Relaxed structures: Im-3m Li(110) on I4/mmm TiH2(101)

13 cells of Li(110) on 13 of TiH2(101), with [1-12] along [15-1]; the film is strained by +0.0% and −1.8% in the plane and +0.4% along its normal. The learned potential PET-MAD placed the film on the substrate, for up to three pairs of terminations. DFT then relaxed up to 6 Å on each side of the interface, with the rest of the substrate held and the rest of the film rigid, and the same atoms of each slab alone.

The interface (H104Li65Ti52), relaxed in r2SCAN+rVV10:
221
Lattice="-6.3926 -5.4575 0 10.3854 -8.1862 0 0 0 34.56" pbc="T T F"
H 4.505 -12.1 6.979
H 0.018 -9.371 6.979
H 3.091 -9.371 6.979
H 6.164 -9.371 6.979
H -4.468 -6.643 6.979
H -1.395 -6.643 6.979
H 1.678 -6.643 6.979
H 4.751 -6.643 6.979
H 7.824 -6.643 6.979
H -2.808 -3.914 6.979
H 0.265 -3.914 6.979
H 3.338 -3.914 6.979
H -1.148 -1.185 6.979
Ti 2.997 -11.183 7.763
Ti 6.07 -11.183 7.763
Ti -1.489 -8.454 7.763
Ti 1.584 -8.454 7.763
Ti 4.657 -8.454 7.763
Ti 7.73 -8.454 7.763
Ti -5.975 -5.726 7.763
Ti -2.902 -5.726 7.763
Ti 0.171 -5.726 7.763
Ti 3.244 -5.726 7.763
Ti 6.317 -5.726 7.763
Ti -1.242 -2.997 7.763
Ti 1.831 -2.997 7.763
H 1.463 -10.251 8.355
H 4.536 -10.251 8.355
H 7.609 -10.251 8.355
H -3.023 -7.522 8.355
H 0.05 -7.522 8.355
H 3.123 -7.522 8.355
H 6.196 -7.522 8.355
H 9.269 -7.522 8.355
H -4.436 -4.793 8.355
H -1.363 -4.793 8.355
H 1.71 -4.793 8.355
H 4.783 -4.793 8.355
H 0.297 -2.065 8.355
H 2.932 -11.14 9.606
H 6.005 -11.14 9.606
H -1.554 -8.411 9.606
H 1.519 -8.411 9.606
H 4.592 -8.411 9.606
H 7.665 -8.411 9.606
H -6.04 -5.682 9.606
H -2.967 -5.682 9.606
H 0.106 -5.682 9.606
H 3.179 -5.682 9.606
H 6.252 -5.682 9.606
H -1.307 -2.953 9.606
H 1.766 -2.953 9.606
Ti 1.399 -10.203 10.261
Ti 4.472 -10.203 10.261
Ti 7.545 -10.203 10.261
Ti -3.087 -7.474 10.261
Ti -0.014 -7.474 10.261
Ti 3.058 -7.474 10.261
Ti 6.131 -7.474 10.261
Ti 9.204 -7.474 10.261
Ti -4.501 -4.746 10.261
Ti -1.428 -4.746 10.261
Ti 1.645 -4.746 10.261
Ti 4.718 -4.746 10.261
Ti 0.232 -2.017 10.261
H 4.352 -12.001 10.877
H -0.134 -9.272 10.877
H 2.939 -9.272 10.877
H 6.012 -9.272 10.877
H 9.085 -9.272 10.877
H -4.62 -6.543 10.877
H -1.547 -6.543 10.877
H 1.526 -6.543 10.877
H 4.599 -6.543 10.877
H 7.672 -6.543 10.877
H -2.96 -3.814 10.877
H 0.113 -3.814 10.877
H 3.186 -3.814 10.877
H 1.297 -10.136 12.159
H 4.372 -10.134 12.16
H 7.448 -10.131 12.16
H -3.191 -7.406 12.159
H -0.12 -7.407 12.159
H 2.953 -7.409 12.159
H 6.031 -7.405 12.159
H 9.108 -7.404 12.161
H -4.598 -4.675 12.16
H -1.528 -4.675 12.16
H 1.54 -4.68 12.159
H 4.612 -4.679 12.158
H 0.134 -1.947 12.161
Ti 4.249 -11.924 12.784
Ti -0.246 -9.2 12.777
Ti 2.831 -9.2 12.781
Ti 5.907 -9.195 12.781
Ti 8.983 -9.194 12.784
Ti -4.726 -6.466 12.785
Ti -1.658 -6.467 12.78
Ti 1.413 -6.472 12.781
Ti 4.487 -6.471 12.777
Ti 7.567 -6.469 12.78
Ti -3.064 -3.735 12.783
Ti 0.006 -3.738 12.784
Ti 3.071 -3.741 12.779
H 2.723 -11.001 13.449
H 5.798 -10.995 13.448
H -1.769 -8.272 13.437
H 1.304 -8.276 13.444
H 4.38 -8.273 13.444
H 7.458 -8.269 13.445
H -3.177 -5.537 13.448
H -0.108 -5.542 13.447
H 2.962 -5.546 13.442
H 6.038 -5.546 13.437
H -1.514 -2.808 13.449
H -6.246 -5.538 13.454
H 1.554 -2.812 13.451
H 4.203 -11.884 14.716
H -0.303 -9.168 14.706
H 2.776 -9.167 14.711
H 5.856 -9.152 14.712
H 8.937 -9.147 14.716
H -4.771 -6.432 14.717
H -1.71 -6.434 14.711
H 1.357 -6.446 14.71
H 4.431 -6.441 14.707
H 7.514 -6.426 14.71
H -3.111 -3.691 14.715
H -0.044 -3.704 14.715
H 3.018 -3.717 14.709
Ti 2.668 -10.961 15.342
Ti 5.743 -10.945 15.339
Ti -1.838 -8.239 15.323
Ti 1.24 -8.247 15.335
Ti 4.316 -8.236 15.335
Ti 7.399 -8.217 15.335
Ti -6.291 -5.493 15.349
Ti -3.231 -5.491 15.339
Ti -0.167 -5.506 15.339
Ti 2.898 -5.519 15.332
Ti 5.97 -5.507 15.324
Ti -1.567 -2.756 15.341
Ti 1.502 -2.778 15.346
H 1.14 -10.053 16.045
H -3.333 -7.306 16.049
H -0.276 -7.322 16.032
H 5.875 -7.309 16.045
H -1.671 -4.57 16.046
H 4.455 -4.59 16.037
H 4.224 -10.038 16.063
H 7.302 -10.022 16.05
H 2.798 -7.326 16.051
H 8.963 -7.307 16.054
H -4.736 -4.565 16.064
H 1.395 -4.592 16.05
H -0.004 -1.845 16.054
Li -0.393 -7.318 17.834
Li 1.02 -10.098 17.864
Li 4.116 -9.995 17.899
Li 7.218 -9.898 17.867
Li 2.666 -7.346 17.878
Li 8.907 -7.319 17.877
Li -3.423 -7.16 17.865
Li 5.729 -7.224 17.863
Li 1.33 -4.587 17.872
Li 4.298 -4.515 17.852
Li -4.787 -4.446 17.897
Li -1.693 -4.44 17.856
Li -0.029 -1.803 17.872
Li 3.563 -11.698 20.393
Li 6.247 -10.742 20.409
Li 1.85 -9.264 20.406
Li 4.577 -8.305 20.394
Li 7.28 -7.278 20.387
Li -5.079 -5.952 20.385
Li 2.661 -5.95 20.399
Li 5.516 -4.955 20.402
Li -2.333 -4.907 20.449
Li 0.472 -3.725 20.419
Li 3.407 -2.776 20.417
Li -1.458 -1.469 20.391
Li -0.164 -7.013 20.481
Li 1.277 -11.091 22.872
Li 4.043 -10.042 22.872
Li 6.808 -8.992 22.872
Li -0.628 -8.782 22.872
Li 9.574 -7.943 22.872
Li 2.138 -7.733 22.872
Li 4.903 -6.684 22.872
Li -2.533 -6.474 22.872
Li 0.233 -5.424 22.872
Li 2.999 -4.375 22.872
Li -4.438 -4.165 22.872
Li -1.672 -3.115 22.872
Li 1.094 -2.066 22.872
Li 3.61 -11.715 25.293
Li 6.376 -10.665 25.293
Li 1.705 -9.406 25.293
Li 4.471 -8.357 25.293
Li -2.966 -8.147 25.293
Li 7.237 -7.307 25.293
Li -0.2 -7.097 25.293
Li 2.566 -6.048 25.293
Li -4.871 -5.838 25.293
Li 5.332 -4.998 25.293
Li -2.105 -4.788 25.293
Li 0.661 -3.739 25.293
Li -1.244 -1.43 25.293
Li 1.26 -11.076 27.659
Li 4.026 -10.027 27.659
Li 6.791 -8.977 27.659
Li -0.645 -8.767 27.659
Li 9.557 -7.928 27.659
Li 2.121 -7.718 27.659
Li 4.887 -6.668 27.659
Li -2.55 -6.458 27.659
Li 0.216 -5.409 27.659
Li 2.982 -4.359 27.659
Li -4.455 -4.149 27.659
Li -1.689 -3.1 27.659
Li 1.077 -2.05 27.659

The strained slab of Im-3m Li(110) alone (Li65), relaxed in r2SCAN+rVV10:
65
Lattice="-6.3926 -5.4575 0 10.3854 -8.1862 0 0 0 23.04" pbc="T T F"
Li 1.201 -11.085 6.745
Li 6.733 -8.985 6.746
Li -0.706 -8.785 6.748
Li 2.055 -7.718 6.746
Li -2.613 -6.482 6.734
Li 0.146 -5.415 6.743
Li -4.517 -4.16 6.726
Li 1.004 -2.054 6.735
Li 3.964 -10.02 6.763
Li 9.493 -7.931 6.76
Li 4.819 -6.675 6.755
Li 2.91 -4.361 6.755
Li -1.753 -3.114 6.76
Li 3.609 -11.726 9.12
Li 6.367 -10.678 9.108
Li 1.698 -9.419 9.116
Li 4.464 -8.37 9.129
Li 7.237 -7.32 9.115
Li -0.208 -7.105 9.113
Li 2.559 -6.065 9.116
Li -4.866 -5.85 9.101
Li 5.324 -5.013 9.119
Li -2.115 -4.784 9.113
Li 0.657 -3.753 9.112
Li 3.422 -2.701 9.122
Li -1.244 -1.443 9.118
Li 1.295 -11.11 11.528
Li 4.061 -10.06 11.528
Li 6.827 -9.011 11.528
Li -0.61 -8.801 11.528
Li 9.593 -7.961 11.528
Li 2.156 -7.751 11.528
Li 4.922 -6.702 11.528
Li -2.515 -6.492 11.528
Li 0.251 -5.443 11.528
Li 3.017 -4.393 11.528
Li -4.419 -4.183 11.528
Li -1.654 -3.134 11.528
Li 1.112 -2.084 11.528
Li 3.628 -11.734 13.949
Li 6.394 -10.684 13.949
Li 1.723 -9.425 13.949
Li 4.489 -8.375 13.949
Li -2.947 -8.165 13.949
Li 7.255 -7.326 13.949
Li -0.181 -7.116 13.949
Li 2.584 -6.066 13.949
Li -4.852 -5.856 13.949
Li 5.35 -5.017 13.949
Li -2.086 -4.807 13.949
Li 0.68 -3.757 13.949
Li -1.225 -1.448 13.949
Li 1.278 -11.095 16.314
Li 4.044 -10.045 16.314
Li 6.81 -8.996 16.314
Li -0.626 -8.786 16.314
Li 9.576 -7.946 16.314
Li 2.139 -7.736 16.314
Li 4.905 -6.687 16.314
Li -2.531 -6.477 16.314
Li 0.234 -5.427 16.314
Li 3 -4.378 16.314
Li -4.436 -4.168 16.314
Li -1.67 -3.118 16.314
Li 1.095 -2.069 16.314
